Relaxed structures from a DFT study of the aqueous cleavage of the Si-N bond of Si(NHSiH3)2(OH)-NHSiH3 (a cluster model of silicon nitride) by H2SO4; 3 further explicit waters, its parts already together

They can include metastable forms and fragments. Learned potentials proposed many of the starting structures.

The reactants' complex (21 H, 3 N, 8 O, 1 S and 4 Si atoms, singlet), relaxed in B3LYP-D4 in a continuum of water:
37
pbc="F F F"
O 0.989 1.446 -0.572
Si 0.035 1.14 0.711
N -1.314 2.13 0.979
Si -1.518 3.405 2.151
N 1.054 1.062 2.056
Si 2.796 1.035 2.096
N -0.694 -0.506 0.372
Si -2.05 -1.061 1.457
O 0.697 -0.802 -3.741
S -0.623 0.004 -3.434
O -1.33 -0.737 -2.371
O -1.342 0.029 -4.69
O -0.214 1.333 -2.958
O 2.312 -0.861 -1.75
O 1.102 -2.63 -0.074
O -0.814 -3.431 -1.807
H 0.575 1.5 -1.474
H -2.066 2.07 0.288
H -0.658 4.581 1.863
H -1.173 2.904 3.502
H -2.939 3.818 2.106
H 0.605 0.971 2.969
H 3.191 0.819 3.507
H 3.371 2.314 1.611
H 3.334 -0.059 1.251
H 0.064 -1.232 0.379
H -1.682 -0.661 2.829
H -3.274 -0.394 0.982
H -2.12 -2.527 1.308
H 1.341 -0.832 -2.93
H -1.019 -0.537 -0.626
H 2.16 -0.024 -1.271
H 1.987 -1.556 -1.125
H 1.467 -3.296 0.527
H 0.434 -3.088 -0.648
H -1.07 -2.518 -2.067
H -1.611 -3.81 -1.406

The products' complex (21 H, 3 N, 8 O, 1 S and 4 Si atoms, singlet), relaxed in B3LYP-D4 in a continuum of water:
37
pbc="F F F"
O 1.325 -0.657 -2.067
Si 0.008 -1.231 -1.307
N -0.577 -2.671 -1.998
Si -2.141 -2.971 -2.687
N 0.261 -1.395 0.364
Si -0.453 -2.599 1.384
N 0.103 1.96 2.02
Si -1.194 1.348 3.146
O -2.573 0.748 0.177
S -1.824 1.122 -1.01
O -2.609 1.753 -2.053
O -0.608 1.881 -0.661
O -1.305 -0.223 -1.668
O 2.372 0.387 1.706
O 3.006 1.063 -0.859
O 1.564 3.164 -1.736
H 3.916 1.069 -1.192
H 0.068 -3.462 -2.016
H -3.232 -2.666 -1.728
H -2.386 -2.174 -3.916
H -2.192 -4.412 -3.036
H -0.202 1.963 1.016
H -0.025 -3.977 1.025
H -1.936 -2.565 1.308
H -0.025 -2.323 2.776
H 0.963 -0.801 0.815
H -2.371 2.209 2.939
H -1.429 -0.061 2.805
H -0.627 1.502 4.501
H 1.634 4.009 -1.265
H 0.383 2.924 2.244
H 1.97 -0.059 -1.607
H 3.119 0.401 2.322
H 2.73 0.667 0.828
H 0.983 1.38 2.033
H 2.594 1.917 -1.159
H 0.708 2.779 -1.444

An intermediate (21 H, 3 N, 8 O, 1 S and 4 Si atoms, singlet), relaxed in B3LYP-D4 in a continuum of water:
37
pbc="F F F"
O 1.313 -0.44 0.828
Si 0.513 0.515 -0.264
N 1.05 1.869 -1.157
Si 1.844 1.865 -2.71
N -1.273 0.044 -0.477
Si -2.244 1.112 -1.59
N 0.021 1.647 1.273
Si 1.358 1.994 2.452
O -0.435 -2.49 -1.587
S 0.952 -2.055 -1.856
O 1.882 -2.566 -0.842
O 1.371 -2.304 -3.22
O 0.933 -0.501 -1.686
O -1.108 -3.813 0.749
O -2.094 -0.067 2.228
O -0.278 -2.005 2.652
H -1.755 -0.031 0.451
H 0.976 2.795 -0.74
H 2.187 3.287 -2.973
H 0.973 1.392 -3.811
H 3.1 1.079 -2.718
H -1.282 -0.924 -0.859
H -2.196 2.466 -1.008
H -1.609 1.036 -2.916
H -3.613 0.56 -1.593
H -0.747 1.19 1.8
H 2.616 2.136 1.696
H 1.005 3.266 3.118
H 1.392 0.886 3.422
H -2.979 -0.161 2.608
H 0.365 -1.463 2.153
H -0.653 -4.668 0.763
H -0.837 -3.393 -0.099
H -1.56 -0.855 2.515
H -0.393 2.529 0.947
H 1.753 -1.23 0.444
H -0.547 -2.704 2.006

An intermediate (21 H, 3 N, 8 O, 1 S and 4 Si atoms, singlet), relaxed in B3LYP-D4 in a continuum of water:
37
pbc="F F F"
O 0.904 0.925 -0.675
Si -0.617 0.35 -0.293
N -2.013 1.355 -0.35
Si -2.633 2.402 0.882
N -0.761 -0.014 -2.277
Si -0.224 1.324 -3.373
N -0.789 -1.372 0.041
Si -1.574 -1.97 1.498
O 1.191 -0.042 3.131
S 0.646 1.163 2.49
O -0.013 2.035 3.45
O 1.668 1.858 1.686
O -0.455 0.693 1.495
O 1.712 -2.445 -0.077
O 2.771 -0.773 -1.701
O 2.822 -1.907 2.13
H 2.62 -0.933 -2.645
H -2.571 1.356 -1.201
H -3.799 3.096 0.271
H -1.656 3.437 1.3
H -3.112 1.698 2.096
H -0.183 -0.84 -2.483
H 1.223 1.16 -3.598
H -0.558 2.615 -2.747
H -0.967 1.163 -4.643
H -1.718 -0.31 -2.506
H -0.62 -2.095 2.618
H -2.724 -1.135 1.917
H -2.078 -3.324 1.153
H 2.192 -2.247 0.827
H -1.118 -1.911 -0.764
H 1.37 1.361 0.079
H 0.77 -2.053 0.003
H 2.139 -0.055 -1.446
H 2.184 -1.868 -0.785
H 3.705 -1.527 1.998
H 2.265 -1.171 2.498

An intermediate (21 H, 3 N, 8 O, 1 S and 4 Si atoms, singlet), relaxed in B3LYP-D4 in a continuum of water:
37
pbc="F F F"
O 1.364 0.057 -0.518
Si 0.151 0.605 0.491
N -1.511 0.515 -0.091
Si -2.791 -0.232 0.858
N 0.486 1.365 1.997
Si 0.78 0.622 3.534
N 0.405 2.359 -0.486
Si 2.116 2.922 -0.681
O 1.694 -2.401 0.417
S 0.463 -2.458 1.227
O -0.051 -0.994 1.353
O 0.694 -2.929 2.583
O -0.591 -3.228 0.552
O 0.912 0.05 -3.212
O -1.287 -3.199 -2.029
O -1.431 -0.722 -2.515
H 1.672 -0.858 -0.311
H -1.854 1.394 -0.483
H -2.643 0.002 2.313
H -2.888 -1.682 0.598
H -4.05 0.413 0.406
H 0.529 2.381 2.024
H 1.12 1.734 4.461
H 1.93 -0.315 3.506
H -0.389 -0.095 4.097
H -0.167 3.088 -0.041
H 2.887 2.515 0.508
H 2.641 2.331 -1.924
H 2.075 4.398 -0.784
H 1.242 0.06 -2.279
H -0.003 2.254 -1.424
H -0.522 -0.438 -2.901
H 1.445 -0.617 -3.672
H -0.976 -3.238 -1.085
H -0.593 -3.629 -2.552
H -1.482 -0.28 -1.593
H -1.375 -1.749 -2.347

A reactant or product on its own (10 H, 2 N, 5 O, 1 S and 3 Si atoms, singlet), relaxed in B3LYP-D4 in a continuum of water:
21
pbc="F F F"
O -1.186 0.118 2.702
S 0.192 -0.361 2.771
O 0.324 -1.698 3.314
O 1.138 0.605 3.283
O 0.634 -0.509 1.196
Si -0.237 -0.925 -0.13
O -1.005 -2.344 -0.069
N 0.768 -0.624 -1.437
Si 2.38 0.066 -1.453
N -1.657 0.222 -0.097
Si -1.384 1.915 -0.782
H -2.477 -0.209 -0.554
H -0.523 -3.183 -0.137
H 0.447 -0.983 -2.34
H 2.388 1.337 -0.695
H 3.373 -0.855 -0.848
H 2.723 0.305 -2.872
H -1.92 0.303 0.908
H -2.548 2.703 -0.34
H -1.314 1.75 -2.242
H -0.118 2.366 -0.18
